Relaxed crystal structures

KCaBr3 (Cmcm), relaxed in PBE:
{"group": "Cmcm", "cell": {"a": 4.309, "b": 14.444, "c": 10.843}, "sites": [["K", "4c", 0, 0.2551, 0.25], ["Ca", "4a", 0, 0, 0], ["Br", "4c", 0, 0.9286, 0.25], ["Br", "8f", 0, 0.632, 0.0559]]}

CaBrCl (Pmn21), relaxed in PBE:
{"group": "Pmn2_1", "cell": {"a": 4.293, "b": 6.563, "c": 6.736}, "sites": [["Ca", "2a", 0, 0.7309, 0], ["Br", "2a", 0, 0.0401, 0.3144], ["Cl", "2a", 0, 0.4632, 0.6792]]}

CaBrCl (Cmmm), relaxed in PBE:
{"group": "Cmmm", "cell": {"a": 9.066, "b": 9.794, "c": 4.287}, "sites": [["Ca", "2a", 0, 0, 0], ["Ca", "2c", 0.5, 0, 0.5], ["Br", "4i", 0, 0.3005, 0], ["Cl", "4h", 0.1941, 0, 0.5]]}

CaBrCl (P2/m), relaxed in PBE:
{"group": "P2/m", "cell": {"a": 7.29, "b": 4.211, "c": 7.22, "beta": 72.22}, "sites": [["Ca", "1a", 0, 0, 0], ["Ca", "1e", 0.5, 0.5, 0], ["Br", "2m", 0.2641, 0, 0.2353], ["Cl", "2n", 0.7728, 0.5, 0.1944]]}

CaBrCl (P21/c), relaxed in PBE:
{"group": "P2_1/c", "cell": {"a": 7.037, "b": 8.412, "c": 7.292, "beta": 92.33}, "sites": [["Ca", "4e", 0.0021, 0.6252, 0.7446], ["Br", "4e", 0.2298, 0.6204, 0.0896], ["Cl", "4e", 0.1905, 0.1288, 0.0934]]}

TlCaBr3 (Cmcm), relaxed in PBE:
{"group": "Cmcm", "cell": {"a": 4.311, "b": 14.491, "c": 10.953}, "sites": [["Tl", "4c", 0, 0.2612, 0.25], ["Ca", "4a", 0, 0, 0], ["Br", "4c", 0, 0.9317, 0.25], ["Br", "8f", 0, 0.6317, 0.05]]}

CaBrCl (F-43m), relaxed in PBE:
{"group": "F-43m", "cell": {"a": 11.872}, "sites": [["Ca", "16e", 0.1274, 0.1274, 0.1274], ["Br", "16e", 0.8811, 0.8811, 0.8811], ["Cl", "16e", 0.3598, 0.3598, 0.3598]]}

CaBrCl (P21/c), relaxed in PBE:
{"group": "P2_1/c", "cell": {"a": 6.979, "b": 7.079, "c": 7.315, "beta": 100.7}, "sites": [["Ca", "4e", 0.2666, 0.0528, 0.1939], ["Cl", "4e", 0.0632, 0.3257, 0.3504], ["Br", "4e", 0.4332, 0.7569, 0.4818]]}

CaIBr (P21/c), relaxed in PBE:
{"group": "P2_1/c", "cell": {"a": 7.757, "b": 8.816, "c": 7.645, "beta": 94.19}, "sites": [["Ca", "4e", 0.003, 0.6255, 0.7427], ["I", "4e", 0.2389, 0.6184, 0.0977], ["Br", "4e", 0.1901, 0.13, 0.1006]]}
